Relaxed point defects in Hg2CdTeSe2 (Cmc21)

Each is one defect in a periodic cell, named by the atoms that it adds and removes. Nearby atoms may have rearranged, and its site needn't be the most stable one. Unless it was free, the lattice is the bulk crystal's, which may come from another functional.

One interstitial S atom (Cd8Hg16SSe16Te8, charge -2), loosely relaxed in r2SCAN+rVV10:
49
Lattice="0 7.655 -7.2613 0 7.655 7.2613 13.2524 0 0" pbc="T T T"
Te 13.182 5.082 -4.724
Se 8.753 4.956 -4.613
Te 6.617 9.003 -4.594
Se 4.358 5.215 -4.509
Se 2.081 8.984 -4.522
Se 10.865 8.405 -4.387
Cd 12.916 10.158 -4.089
Cd 6.65 6.313 -3.757
Hg 9.082 10.187 -3.681
Hg 4.29 10.308 -3.723
Hg 2.092 6.448 -3.612
Hg 10.847 6.036 -3.355
Te 0.274 2.402 -1.373
Te 13.226 10.274 -1.183
Se 8.793 2.485 -1.082
Se 4.393 10.165 -1.027
Se 8.826 10.321 -0.968
Se 11.049 14.194 -0.99
Se 4.399 2.655 -0.881
Se 2.111 6.275 -0.95
Te 6.827 6.303 -0.939
Te 6.603 14.023 -0.91
Se 11.058 6.42 -0.785
Se 2.395 14.043 -0.822
Hg 2.182 8.812 -0.251
Cd 0.033 12.963 -0.288
Cd 6.598 1.428 -0.159
Cd 6.646 9.017 -0.238
Hg 4.416 5.252 -0.051
Hg 10.97 8.993 -0.111
Hg 11.108 1.348 0.011
Cd 13.149 4.913 -0.015
Hg 9.005 12.829 -0.003
Hg 2.295 1.241 0.109
Hg 4.434 12.555 0.111
Hg 9.128 4.816 0.205
S 11.374 3.519 1.284
Se 2.498 9.05 2.427
Te 6.525 8.904 2.59
Se 11.047 8.91 2.579
Se 4.328 5.148 2.651
Te 0.319 5.386 2.847
Se 8.778 5.119 2.869
Cd 0.161 9.996 3.117
Cd 6.529 6.247 3.54
Hg 11.061 6.378 3.53
Hg 8.854 10.094 3.543
Hg 4.433 10.412 3.748
Hg 2.44 6.802 3.816

One interstitial S atom (Cd8Hg16SSe16Te8), relaxed in r2SCAN+rVV10:
49
Lattice="0 7.655 -7.2613 0 7.655 7.2613 13.2524 0 0" pbc="T T T"
Se 10.883 8.807 -4.572
Te 6.557 9.063 -4.617
Se 4.47 5.119 -4.507
Se 8.817 5.151 -4.471
Se 2.267 8.776 -4.5
Cd 13.147 9.783 -3.775
Hg 2.169 6.222 -3.704
Hg 11.154 6.262 -3.702
Cd 6.628 6.408 -3.735
Hg 8.865 10.242 -3.575
Hg 4.24 10.336 -3.609
Te 0.022 2.49 -1.102
Se 2.133 6.37 -1.038
Se 10.95 6.493 -1.022
Te 13.234 10.202 -1.02
Te 6.637 14.081 -1.01
Se 8.862 2.621 -0.928
Se 4.377 2.651 -0.904
Te 6.534 6.438 -0.93
Se 4.383 10.277 -0.946
Se 8.825 10.315 -0.928
Cd 13.245 13.019 -0.837
Se 2.415 14.129 -0.777
Se 10.836 14.132 -0.848
Cd 13.074 5.216 -0.295
Cd 6.62 1.461 -0.171
Hg 8.844 5.134 -0.093
Hg 2.29 8.844 -0.141
Cd 6.615 9.129 -0.138
Hg 11.008 1.32 0.041
Hg 10.927 8.98 0.009
Hg 2.286 1.337 0.133
Hg 4.226 5.149 0.066
Hg 4.488 12.706 0.126
Hg 8.801 12.76 0.168
Te 0.668 4.527 2.263
Te 0.014 12.721 2.278
Se 8.957 5.046 2.603
Se 2.325 9.073 2.55
Se 4.416 5.181 2.731
Te 6.624 8.908 2.671
Se 10.939 9.048 2.653
Cd 0.014 10.093 3.337
Cd 6.737 6.186 3.436
Hg 10.659 6.641 3.74
Hg 4.427 10.307 3.699
Hg 8.809 10.313 3.672
S 13.232 6.213 3.822
Hg 2.741 6.907 3.931

One interstitial S atom (Cd8Hg16SSe16Te8, charge +2), relaxed in r2SCAN+rVV10:
49
Lattice="0 7.655 -7.2613 0 7.655 7.2613 13.2524 0 0" pbc="T T T"
S 2.366 9.776 -5.025
Te 13.25 5.243 -4.714
Se 3.757 8.056 -4.664
Se 11.075 8.852 -4.67
Se 8.91 5.105 -4.564
Se 4.519 4.864 -4.506
Te 6.2 9.035 -4.478
Cd 6.681 6.238 -3.791
Cd 0.097 9.96 -3.824
Hg 10.977 6.429 -3.524
Hg 9.421 10.458 -3.483
Hg 2.316 5.754 -3.343
Hg 4.247 11.228 -3.071
Te 12.948 2.637 -1.137
Se 4.315 2.401 -0.998
Te 6.617 6.341 -0.996
Se 8.814 10.227 -0.971
Te 13.142 10.159 -1.04
Te 6.613 13.977 -0.957
Se 10.99 13.972 -1.005
Se 2.251 14.114 -0.956
Se 8.725 2.522 -0.904
Se 10.993 6.418 -0.902
Se 2.262 6.259 -0.808
Se 4.229 10.224 -0.783
Hg 1.923 1.344 -0.274
Cd 6.546 9.054 -0.33
Cd 0.036 12.885 -0.293
Hg 10.826 1.121 -0.095
Cd 6.537 1.325 -0.051
Hg 4.464 4.827 -0.102
Hg 8.907 5.019 -0.069
Cd 13.2 5.227 -0.094
Hg 2.03 8.764 -0.028
Hg 8.896 12.714 0.049
Hg 10.865 8.881 0.084
Hg 4.326 12.819 0.147
Se 4.352 5.439 2.539
Te 6.769 8.928 2.494
Se 8.795 5.043 2.618
Se 2.211 9.023 2.621
Te 13.218 5.062 2.699
Se 10.969 8.919 2.711
Cd 13.2 10.177 3.315
Cd 6.664 6.321 3.493
Hg 10.915 6.398 3.571
Hg 2.074 6.608 3.642
Hg 4.519 9.946 3.649
Hg 8.878 10.292 3.708

One interstitial S atom (Cd8Hg16SSe16Te8, charge -1, atomic moments summing to 0.7 μB), relaxed in r2SCAN+rVV10:
49
Lattice="0 7.655 -7.2613 0 7.655 7.2613 13.2524 0 0" pbc="T T T"
S 13.227 7.823 -6.201
Te 6.615 8.9 -4.613
Te 13.247 5.034 -4.531
Se 4.354 5.063 -4.528
Se 8.901 5.055 -4.522
Se 2.483 9.042 -4.466
Se 10.747 9.057 -4.458
Cd 13.244 9.826 -3.98
Cd 6.63 6.206 -3.816
Hg 2.26 6.538 -3.662
Hg 10.985 6.554 -3.672
Hg 4.505 10.283 -3.381
Hg 8.723 10.274 -3.368
Te 0.04 2.773 -1.211
Te 0.001 10.347 -1.105
Se 2.357 13.967 -1.1
Se 10.897 13.98 -1.124
Te 6.629 6.308 -0.99
Se 2.299 6.484 -0.962
Se 10.979 6.482 -0.967
Te 6.634 14.07 -0.959
Se 4.316 2.507 -0.91
Se 8.958 2.514 -0.927
Se 4.468 10.23 -0.769
Se 8.78 10.244 -0.757
Cd 6.64 1.468 -0.161
Cd 0.013 5.416 -0.235
Cd 13.244 13.1 -0.173
Hg 2.184 9.004 -0.064
Hg 11.061 9.009 -0.073
Hg 2.156 1.169 0
Hg 11.116 1.214 -0.027
Hg 4.329 5.01 -0.009
Hg 8.942 5.024 -0.031
Cd 6.628 8.937 -0.02
Hg 4.395 12.765 0.071
Hg 8.886 12.781 0.082
Te 0.005 4.966 2.54
Se 8.748 5.014 2.631
Se 2.256 8.78 2.614
Se 11 8.764 2.607
Se 4.491 5.03 2.654
Te 6.614 9.014 2.778
Cd 13.247 9.898 3.301
Hg 2.291 6.214 3.535
Hg 10.948 6.18 3.52
Cd 6.634 6.313 3.483
Hg 4.216 10.224 3.683
Hg 9.028 10.197 3.655

One interstitial S atom (Cd8Hg16SSe16Te8, charge +1, atomic moments summing to 0.6 μB), loosely relaxed in r2SCAN+rVV10:
49
Lattice="0 7.655 -7.2613 0 7.655 7.2613 13.2524 0 0" pbc="T T T"
Se 3.271 8.139 -4.753
Te 13.178 5.162 -4.71
Se 8.847 5.1 -4.567
Se 11.045 8.841 -4.582
Te 6.785 8.944 -4.594
Se 4.335 4.992 -4.486
Cd 6.58 6.203 -3.823
Cd 13.197 10.076 -3.774
Hg 9.073 10.298 -3.59
Hg 10.927 6.388 -3.528
Hg 4.875 10.554 -3.387
Hg 2.042 6.179 -3.312
Te 12.945 2.632 -1.111
Se 4.381 2.517 -1.014
Te 6.617 6.386 -1.01
Se 8.835 10.235 -0.953
Te 13.207 10.184 -0.993
Te 6.634 14.001 -0.967
Se 10.985 14.003 -0.957
Se 8.806 2.574 -0.903
Se 10.976 6.413 -0.903
Se 4.313 10.213 -0.858
Se 2.315 14.048 -0.948
Se 2.253 6.28 -0.736
Hg 2.034 1.337 -0.629
Cd 0.045 12.933 -0.286
Cd 6.582 1.377 -0.153
Cd 6.603 9.072 -0.177
Cd 13.181 5.238 -0.068
Hg 10.835 1.118 0.043
Hg 4.501 4.928 0.042
Hg 8.852 5.071 0.018
Hg 2.146 8.82 0.025
Hg 10.907 8.896 0.03
Hg 8.885 12.686 0.048
Hg 4.442 12.711 0.143
S 2.068 2.206 2.084
Te 6.743 8.9 2.624
Se 8.86 5.085 2.678
Se 4.364 5.171 2.694
Te 13.111 5.157 2.721
Se 2.247 8.91 2.695
Se 10.973 8.988 2.67
Cd 0.001 10.108 3.337
Cd 6.643 6.244 3.47
Hg 4.48 10.135 3.573
Hg 2.144 6.415 3.651
Hg 10.861 6.546 3.657
Hg 8.898 10.313 3.723

One interstitial S atom (Cd8Hg16SSe16Te8, charge +2), relaxed in HSE06:
49
Lattice="0 7.655 -7.2613 0 7.655 7.2613 13.2524 0 0" pbc="T T T"
S 2.363 9.778 -5.039
Te 0.004 5.235 -4.702
Se 3.705 8.05 -4.69
Se 11.08 8.851 -4.663
Se 8.911 5.104 -4.564
Se 4.497 4.874 -4.505
Te 6.118 8.973 -4.51
Cd 6.671 6.214 -3.774
Cd 0.095 9.964 -3.818
Hg 10.98 6.421 -3.523
Hg 9.445 10.467 -3.484
Hg 2.313 5.753 -3.335
Hg 4.25 11.218 -3.079
Te 12.966 2.638 -1.124
Se 4.324 2.422 -1.005
Te 6.619 6.339 -0.985
Se 8.825 10.23 -0.978
Te 13.148 10.152 -1.034
Se 10.987 13.981 -1.005
Se 2.239 14.11 -0.962
Se 8.74 2.528 -0.907
Se 10.996 6.413 -0.903
Te 6.609 13.972 -0.947
Se 2.26 6.264 -0.81
Se 4.24 10.243 -0.791
Hg 1.946 1.345 -0.309
Cd 6.551 9.05 -0.325
Cd 0.028 12.875 -0.285
Hg 10.837 1.127 -0.098
Cd 6.542 1.324 -0.066
Hg 4.46 4.84 -0.094
Hg 8.91 5.027 -0.063
Cd 13.206 5.225 -0.076
Hg 2.049 8.773 -0.032
Hg 8.899 12.715 0.045
Hg 10.862 8.882 0.08
Hg 4.317 12.83 0.16
Te 6.762 8.923 2.505
Se 8.815 5.05 2.627
Se 4.358 5.434 2.556
Se 2.207 9.009 2.621
Te 13.216 5.063 2.706
Se 10.972 8.928 2.702
Cd 13.206 10.184 3.329
Cd 6.672 6.323 3.507
Hg 10.92 6.417 3.568
Hg 2.068 6.602 3.63
Hg 4.511 9.959 3.635
Hg 8.879 10.29 3.706

One interstitial S atom (Cd8Hg16SSe16Te8, charge +1, atomic moments summing to 0.7 μB), relaxed in HSE06:
49
Lattice="0 7.655 -7.2613 0 7.655 7.2613 13.2524 0 0" pbc="T T T"
S 2.032 9.835 -5.142
Se 3.253 8.116 -4.758
Te 13.186 5.158 -4.689
Se 8.842 5.097 -4.568
Te 6.749 8.934 -4.588
Se 11.032 8.851 -4.582
Se 4.354 5.026 -4.517
Cd 6.582 6.21 -3.783
Cd 13.169 10.112 -3.75
Hg 9.036 10.28 -3.612
Hg 10.925 6.381 -3.537
Hg 4.84 10.525 -3.392
Hg 2.076 6.167 -3.331
Te 12.995 2.622 -1.103
Se 4.379 2.53 -1.02
Te 6.608 6.371 -0.977
Se 8.838 10.233 -0.964
Te 13.223 10.185 -0.969
Se 2.291 14.049 -0.972
Te 6.627 14.001 -0.958
Se 10.983 14.021 -0.958
Se 8.81 2.572 -0.904
Se 10.983 6.406 -0.909
Se 4.341 10.231 -0.866
Se 2.247 6.302 -0.769
Hg 2.066 1.319 -0.606
Cd 0.034 12.929 -0.263
Cd 6.603 9.061 -0.162
Cd 6.573 1.37 -0.14
Cd 13.199 5.234 -0.068
Hg 10.859 1.144 0.032
Hg 4.465 4.933 0.037
Hg 8.866 5.072 0.024
Hg 2.181 8.83 0.016
Hg 10.906 8.898 0.015
Hg 8.891 12.687 0.039
Hg 4.416 12.718 0.129
Te 6.725 8.912 2.633
Se 4.379 5.136 2.689
Se 8.855 5.086 2.689
Te 13.134 5.17 2.714
Se 2.255 8.907 2.679
Se 10.977 8.977 2.663
Cd 0.004 10.115 3.344
Cd 6.63 6.256 3.489
Hg 2.176 6.405 3.626
Hg 10.866 6.543 3.646
Hg 4.468 10.161 3.563
Hg 8.903 10.308 3.716

One interstitial S atom (Cd8Hg16SSe16Te8), relaxed in HSE06:
49
Lattice="0 7.655 -7.2613 0 7.655 7.2613 13.2524 0 0" pbc="T T T"
Se 10.896 8.813 -4.577
Te 6.565 9.062 -4.601
Se 4.466 5.115 -4.518
Se 8.815 5.146 -4.485
Se 2.268 8.796 -4.515
Cd 13.155 9.795 -3.774
Hg 2.185 6.234 -3.705
Hg 11.135 6.267 -3.701
Cd 6.626 6.408 -3.73
Hg 8.878 10.24 -3.577
Hg 4.242 10.333 -3.611
Te 0.016 2.489 -1.084
Se 2.145 6.38 -1.034
Se 10.955 6.489 -1.022
Te 13.235 10.203 -1.015
Te 6.633 14.08 -0.996
Se 4.377 2.648 -0.906
Se 8.859 2.625 -0.932
Te 6.542 6.433 -0.923
Se 4.383 10.274 -0.947
Se 8.824 10.312 -0.929
Se 10.841 14.139 -0.861
Cd 13.243 13.012 -0.838
Se 2.409 14.136 -0.803
Cd 13.085 5.212 -0.3
Cd 6.621 1.46 -0.152
Hg 8.853 5.134 -0.092
Hg 2.29 8.854 -0.135
Cd 6.615 9.12 -0.125
Hg 11 1.322 0.038
Hg 10.928 8.985 0.004
Hg 2.284 1.334 0.122
Hg 4.229 5.146 0.057
Hg 4.474 12.708 0.115
Hg 8.809 12.766 0.155
Te 0.674 4.524 2.257
Te 0.012 12.721 2.314
Se 8.946 5.054 2.614
Se 10.935 9.044 2.65
Se 2.329 9.065 2.564
Se 4.399 5.173 2.722
Te 6.626 8.91 2.684
Cd 0.014 10.088 3.35
Cd 6.722 6.185 3.447
Hg 10.654 6.644 3.743
Hg 4.428 10.309 3.697
Hg 8.813 10.315 3.668
S 13.222 6.19 3.805
Hg 2.733 6.891 3.918

One interstitial S atom (Cd8Hg16SSe16Te8, charge -2), relaxed in HSE06:
49
Lattice="0 7.655 -7.2613 0 7.655 7.2613 13.2524 0 0" pbc="T T T"
Te 13.174 5.089 -4.715
Se 8.765 4.96 -4.609
Te 6.605 9.002 -4.59
Se 4.359 5.201 -4.519
Se 2.099 8.975 -4.538
Se 10.858 8.435 -4.388
Cd 12.925 10.148 -4.083
Cd 6.649 6.314 -3.754
Hg 9.069 10.176 -3.678
Hg 4.287 10.317 -3.724
Hg 2.092 6.44 -3.622
Hg 10.843 6.059 -3.367
Te 0.266 2.41 -1.356
Te 13.224 10.27 -1.165
Se 8.79 2.498 -1.08
Se 2.127 6.296 -0.957
Se 4.39 10.178 -1.025
Se 8.833 10.318 -0.961
Se 11.045 14.193 -0.99
Se 4.408 2.656 -0.888
Te 6.812 6.308 -0.936
Te 6.609 14.018 -0.906
Se 11.052 6.402 -0.801
Se 2.391 14.059 -0.84
Cd 0.035 12.965 -0.283
Hg 2.186 8.824 -0.239
Cd 6.645 9.017 -0.229
Cd 6.605 1.422 -0.149
Hg 10.964 8.977 -0.119
Hg 11.102 1.345 -0.002
Cd 13.155 4.911 -0.007
Hg 4.41 5.249 -0.043
Hg 9.006 12.833 -0.002
Hg 2.297 1.253 0.095
Hg 4.424 12.566 0.102
Hg 9.136 4.817 0.199
S 11.393 3.489 1.277
Se 2.483 9.042 2.448
Te 6.531 8.903 2.6
Se 11.043 8.912 2.57
Se 4.339 5.157 2.659
Te 0.291 5.366 2.847
Se 8.805 5.099 2.855
Cd 0.152 10.009 3.139
Cd 6.555 6.243 3.548
Hg 11.062 6.379 3.517
Hg 8.861 10.092 3.543
Hg 4.432 10.408 3.747
Hg 2.419 6.789 3.802

One interstitial S atom (Cd8Hg16SSe16Te8, charge -1, atomic moments summing to 0.7 μB), loosely relaxed in HSE06:
49
Lattice="0 7.655 -7.2613 0 7.655 7.2613 13.2524 0 0" pbc="T T T"
S 13.227 7.831 -6.204
Te 6.613 8.891 -4.593
Se 4.35 5.068 -4.534
Se 8.907 5.061 -4.532
Te 13.246 5.073 -4.529
Se 2.46 9.02 -4.478
Se 10.773 9.038 -4.468
Cd 13.246 9.838 -3.97
Cd 6.63 6.205 -3.803
Hg 2.26 6.534 -3.664
Hg 10.984 6.552 -3.672
Hg 4.484 10.275 -3.401
Hg 8.743 10.266 -3.388
Te 0.037 2.745 -1.179
Te 13.25 10.349 -1.09
Se 2.357 13.971 -1.095
Se 10.899 13.978 -1.116
Te 6.627 6.321 -0.979
Se 2.296 6.47 -0.964
Se 10.98 6.468 -0.969
Se 4.315 2.51 -0.918
Se 8.96 2.517 -0.935
Te 6.631 14.08 -0.948
Se 4.463 10.227 -0.79
Se 8.788 10.241 -0.78
Cd 0.012 5.397 -0.239
Cd 13.247 13.109 -0.172
Cd 6.641 1.465 -0.147
Hg 2.195 8.994 -0.065
Hg 11.05 8.998 -0.072
Hg 2.165 1.165 -0.006
Hg 11.106 1.204 -0.033
Hg 4.327 5.011 -0.011
Hg 8.942 5.025 -0.032
Cd 6.63 8.94 -0.014
Hg 4.387 12.762 0.067
Hg 8.89 12.779 0.075
Te 0.004 4.966 2.528
Se 8.761 5.022 2.636
Se 2.253 8.794 2.619
Se 11.005 8.781 2.612
Se 4.481 5.036 2.656
Te 6.617 8.996 2.777
Cd 13.248 9.92 3.326
Hg 2.289 6.224 3.536
Hg 10.952 6.19 3.523
Cd 6.632 6.317 3.492
Hg 9.025 10.2 3.646
Hg 4.221 10.225 3.675
